Relaxed structures from a DFT study of a recoiling C atom in SiC (F-43m); bonded to 4 Si, 184-atom cell at 0 K, 3° from pointing at a bonded neighbour, on a line that passes 0.1 Å from the Si atom 1.9 Å ahead

They can include metastable forms, forms that only their symmetry keeps from distorting, and reference structures, such as a clean host or a free molecule. Many lattices were held, and may come from another functional. Learned potentials proposed many of the starting structures, and made any amorphous part.

A supercell after a recoil (92 C and 92 Si atoms), relaxed in r2SCAN:
184
Lattice="-10.8899 4.3559 6.5339 2.178 2.178 13.0678 0 13.0678 4.3559" pbc="T T T"
Si 0.074 1.972 2.211
C -3.311 3.197 3.226
C -1.141 5.374 3.23
C -1.152 1.019 3.277
Si -2.234 2.114 4.324
Si -4.409 4.293 4.307
Si -0.073 4.284 4.34
Si -2.222 6.448 4.316
Si -0.01 8.641 4.33
C -5.408 7.586 5.314
C -5.52 3.227 5.402
C -1.173 3.217 5.429
C -3.33 5.389 5.4
C -1.147 7.58 5.378
C -3.314 9.735 5.39
C -1.153 11.905 5.523
Si -8.594 6.71 6.273
Si -6.402 8.843 6.295
Si -0.058 2.136 6.47
Si -6.623 4.339 6.497
Si -2.251 4.308 6.492
Si -4.416 6.491 6.486
Si -0.049 6.488 6.48
Si -2.224 8.652 6.507
Si -4.355 10.882 6.501
Si -0.071 10.856 6.497
Si -2.183 13.006 6.5
C -7.698 8.08 7.075
C -3.34 3.214 7.576
C 1.03 3.204 7.582
C -5.496 5.393 7.58
C -1.155 5.406 7.561
C -3.322 7.563 7.574
C -1.139 9.72 7.6
C -5.412 9.803 7.551
C -7.652 11.897 7.566
C -3.308 11.955 7.604
C -5.49 14.097 7.576
C -8.022 6.978 7.978
Si -0.049 4.339 8.64
Si -8.781 8.577 8.627
Si -4.422 8.643 8.65
Si -6.574 10.8 8.648
Si -4.413 4.31 8.661
Si -8.92 4.407 8.744
Si -2.236 6.486 8.667
Si -0.058 8.642 8.668
Si -2.24 10.823 8.663
Si -8.721 12.991 8.664
Si -4.418 13.005 8.675
Si -0.076 12.988 8.696
Si -6.59 15.192 8.663
Si -6.611 6.298 8.805
C -1.17 3.238 9.705
C 1.042 5.416 9.71
C -5.521 7.544 9.745
C -7.676 9.7 9.722
C -9.856 11.919 9.736
C -3.323 5.396 9.754
C -9.89 7.565 9.845
C -1.144 7.559 9.763
C -3.328 9.73 9.759
C 1.035 9.72 9.763
C -5.502 11.908 9.765
C -1.161 11.901 9.781
C -7.661 14.095 9.763
C -3.343 14.104 9.769
C -7.694 5.285 9.92
Si -0.014 2.382 10.85
Si -2.222 4.335 10.842
Si -4.415 6.475 10.847
Si -0.047 6.462 10.835
Si -6.601 8.638 10.833
Si -2.24 8.643 10.839
Si -8.758 10.802 10.826
Si -4.419 10.817 10.837
Si -0.057 10.802 10.822
Si -6.595 13.007 10.834
Si -2.26 13.006 10.822
Si -4.438 15.203 10.84
Si -8.788 15.25 10.827
Si -6.594 4.245 10.913
Si -8.77 6.476 10.887
C 1.018 3.317 11.872
C -1.132 5.396 11.943
C 1.044 7.543 11.922
C -3.32 7.566 11.938
C -9.858 9.743 11.94
C -5.501 9.737 11.929
C -1.134 9.74 11.948
C -7.685 11.914 11.92
C -3.322 11.931 11.946
C 1.057 11.887 11.905
C -9.863 14.121 11.917
C -5.535 14.129 11.929
C -1.166 14.111 11.906
C -9.868 5.373 11.964
C -5.485 5.372 11.954
C -7.668 7.565 11.958
C -7.759 16.373 11.95
Si -0.035 13.017 12.824
Si -4.383 4.295 13.027
Si 0.016 4.271 13.011
Si -6.573 6.478 13.029
Si -2.215 6.464 13.013
Si -0.038 8.61 12.999
Si -8.757 8.661 13.021
Si -4.411 8.651 13.01
Si -6.597 10.83 13.006
Si -2.254 10.806 12.991
Si -8.777 13.022 12.998
Si -4.453 13.027 12.996
Si -6.643 15.247 13.015
Si -2.247 15.214 12.995
C 1.123 5.303 14.131
C -7.673 5.373 14.121
C -3.293 5.379 14.105
C -1.103 7.533 14.106
C -5.481 7.569 14.113
C -7.671 9.75 14.105
C -3.296 9.747 14.111
C 1.068 9.712 14.072
C -9.856 11.936 14.093
C -5.502 11.929 14.094
C -1.073 11.979 14.145
C -7.691 14.114 14.093
C -3.347 14.128 14.074
C 1.016 14.068 14.112
C -5.509 16.299 14.105
C -9.882 16.251 14.163
Si -2.209 4.286 15.196
Si 0 6.417 15.202
Si -8.723 6.512 15.177
Si -4.384 6.47 15.187
Si -2.208 8.615 15.179
Si 2.135 8.611 15.199
Si -6.583 8.658 15.194
Si -0.003 10.649 15.182
Si -4.422 10.83 15.178
Si -8.764 10.85 15.178
Si -6.594 13.031 15.174
Si -2.395 13.038 15.177
Si 0.007 13.052 15.227
Si -8.777 15.177 15.207
Si -4.425 15.231 15.173
C 1.036 11.953 16.235
C -5.488 14.141 16.234
C -1.096 14.08 16.234
C -5.464 5.403 16.262
C -7.673 7.571 16.279
C -3.293 7.564 16.266
C -1.116 9.717 16.263
C -5.486 9.754 16.271
C -7.67 11.94 16.257
C -3.316 11.923 16.261
C -7.673 16.226 16.332
C -3.292 16.276 16.266
Si -4.367 8.679 17.341
Si -2.179 10.838 17.331
Si -4.397 13.088 17.312
Si -6.579 6.483 17.385
Si -8.791 8.656 17.37
Si -6.562 10.875 17.353
Si -8.755 12.99 17.374
Si -6.576 15.161 17.39
Si -2.212 15.237 17.398
Si -8.747 17.357 17.363
Si 0.019 13.064 17.625
C -5.446 12.037 18.337
C -5.453 7.604 18.415
C -7.715 9.78 18.395
C -3.274 14.113 18.432
C -7.656 14.063 18.467
C -5.472 16.26 18.457
C -1.107 16.272 18.462
Si -8.728 15.156 19.531
Si -6.538 17.366 19.543
Si -8.761 10.802 19.562
Si -6.555 12.957 19.554
Si -4.386 15.18 19.554
C -7.704 11.9 20.644
C -7.636 16.236 20.6
Si -8.485 17.399 21.741
C -7.553 18.441 22.758

A supercell after a recoil (92 C and 92 Si atoms), relaxed in r2SCAN:
184
Lattice="-10.8899 4.3559 6.5339 2.178 2.178 13.0678 0 13.0678 4.3559" pbc="T T T"
Si -0.017 2.082 2.085
C -1.139 1.038 3.217
C -3.318 3.206 3.206
C -1.143 5.387 3.212
Si -2.223 2.113 4.286
Si -4.414 4.286 4.294
Si -0.044 4.297 4.299
Si -2.227 6.45 4.313
Si -0.017 8.647 4.329
C -5.503 3.207 5.381
C -1.148 3.217 5.386
C -7.677 5.387 5.387
C -3.327 5.382 5.388
C -5.508 7.553 5.384
C -1.152 7.579 5.375
C -3.36 9.701 5.402
C -1.195 11.864 5.508
Si -0.046 2.136 6.444
Si -6.606 4.296 6.475
Si -2.236 4.299 6.473
Si -8.803 6.434 6.511
Si -4.42 6.469 6.481
Si -0.049 6.487 6.479
Si -6.588 8.648 6.486
Si -2.228 8.648 6.506
Si -4.41 10.835 6.507
Si -0.063 10.866 6.468
Si -2.194 12.997 6.471
C -3.335 3.21 7.554
C 1.029 3.2 7.571
C -5.504 5.385 7.564
C -1.151 5.4 7.556
C -7.659 7.579 7.556
C -3.326 7.557 7.57
C -5.494 9.743 7.57
C -1.131 9.723 7.585
C -7.662 11.907 7.559
C -3.334 11.931 7.585
C -5.492 14.094 7.56
C -9.772 5.467 7.65
Si -8.8 4.329 8.617
Si -4.421 4.305 8.65
Si -0.047 4.332 8.641
Si -2.232 10.827 8.641
Si -0.049 13.011 8.629
Si -6.589 15.182 8.648
Si -6.603 6.474 8.653
Si -2.236 6.481 8.661
Si -8.761 8.633 8.655
Si -0.056 8.645 8.656
Si -4.412 8.651 8.66
Si -6.58 10.823 8.663
Si -8.729 12.999 8.656
Si -4.415 13.003 8.657
C -1.183 3.231 9.695
C -3.33 5.393 9.743
C 1.048 5.408 9.718
C -5.502 7.566 9.747
C -7.679 9.745 9.747
C -3.315 9.739 9.747
C 1.043 9.733 9.738
C -9.86 11.929 9.734
C -1.142 11.917 9.737
C -7.65 14.076 9.749
C -3.328 14.101 9.739
C -7.656 5.377 9.762
C -9.86 7.585 9.763
C -1.141 7.561 9.754
C -5.492 11.911 9.757
Si -0.032 2.383 10.848
Si -6.584 4.307 10.83
Si -2.237 4.329 10.834
Si -8.761 6.478 10.811
Si -4.416 6.483 10.835
Si -0.051 6.46 10.828
Si -2.236 8.646 10.829
Si -6.591 8.653 10.832
Si -8.762 10.829 10.84
Si -4.41 10.819 10.828
Si -0.055 10.814 10.796
Si -6.585 13.001 10.83
Si -2.246 13.004 10.794
Si -8.769 15.22 10.814
Si -4.424 15.188 10.82
C 0.979 3.332 11.861
C -9.85 5.387 11.916
C -5.486 5.382 11.932
C -1.157 5.405 11.928
C -7.675 7.563 11.926
C -3.326 7.575 11.925
C 1.041 7.552 11.914
C -9.858 9.75 11.933
C -5.499 9.746 11.925
C -1.131 9.75 11.93
C -7.681 11.921 11.926
C -3.309 11.926 11.929
C 1.052 11.898 11.886
C -9.856 14.112 11.91
C -5.502 14.097 11.919
C -1.164 14.112 11.885
C -7.672 16.275 11.925
Si -0.042 13.019 12.818
Si -4.395 4.298 13.013
Si -0.017 4.29 12.996
Si -6.58 6.48 13.009
Si -2.233 6.475 13.002
Si -0.053 8.615 12.991
Si -8.759 8.656 13.008
Si -4.418 8.652 13.004
Si -6.598 10.828 13.007
Si -2.255 10.804 12.982
Si -8.773 13.022 13.002
Si -4.44 13.005 12.991
Si -6.6 15.198 13.002
Si -2.253 15.204 12.985
C -7.68 5.377 14.107
C -3.305 5.382 14.094
C 1.039 5.391 14.106
C -5.493 7.567 14.102
C -1.143 7.561 14.099
C -7.675 9.74 14.098
C 1.054 9.707 14.075
C -3.311 9.752 14.107
C -9.852 11.931 14.091
C -5.505 11.917 14.096
C -1.087 11.972 14.149
C -7.677 14.101 14.095
C -3.35 14.11 14.076
C 1.003 14.063 14.108
C -9.846 16.275 14.105
C -5.498 16.279 14.099
Si -2.218 4.288 15.181
Si -8.731 6.507 15.176
Si -4.401 6.463 15.181
Si -0.042 6.458 15.183
Si -6.598 8.642 15.194
Si -2.246 8.621 15.184
Si 2.146 8.622 15.191
Si -0.04 10.642 15.194
Si -8.767 10.838 15.178
Si -4.444 10.811 15.186
Si -6.599 13.009 15.183
Si -2.417 13.016 15.196
Si -0.005 13.056 15.231
Si -8.769 15.194 15.174
Si -4.432 15.204 15.189
C 1.004 11.934 16.237
C -1.127 14.062 16.238
C -5.474 5.39 16.253
C -7.682 7.555 16.285
C -3.323 7.559 16.275
C -5.507 9.731 16.279
C -1.162 9.711 16.288
C -7.671 11.917 16.269
C -3.354 11.897 16.288
C -5.499 14.095 16.272
C -7.666 16.271 16.274
C -3.304 16.264 16.265
Si -8.746 17.371 17.334
Si -6.593 6.458 17.396
Si -8.778 8.646 17.396
Si -4.426 8.635 17.376
Si -6.599 10.818 17.375
Si -2.253 10.808 17.381
Si -8.764 12.993 17.355
Si -4.433 13.01 17.382
Si -6.586 15.184 17.362
Si -2.233 15.22 17.397
Si -0.029 13.029 17.626
C -7.672 14.08 18.443
C -3.304 14.088 18.442
C -5.484 16.264 18.444
C -1.127 16.269 18.449
C -7.669 9.743 18.456
C -5.498 11.916 18.455
Si -8.76 10.806 19.545
Si -6.584 12.996 19.546
Si -8.748 15.162 19.519
Si -4.398 15.186 19.545
Si -6.552 17.365 19.533
C -7.669 11.912 20.632
C -7.652 16.23 20.586
Si -8.501 17.38 21.738
C -7.551 18.391 22.747
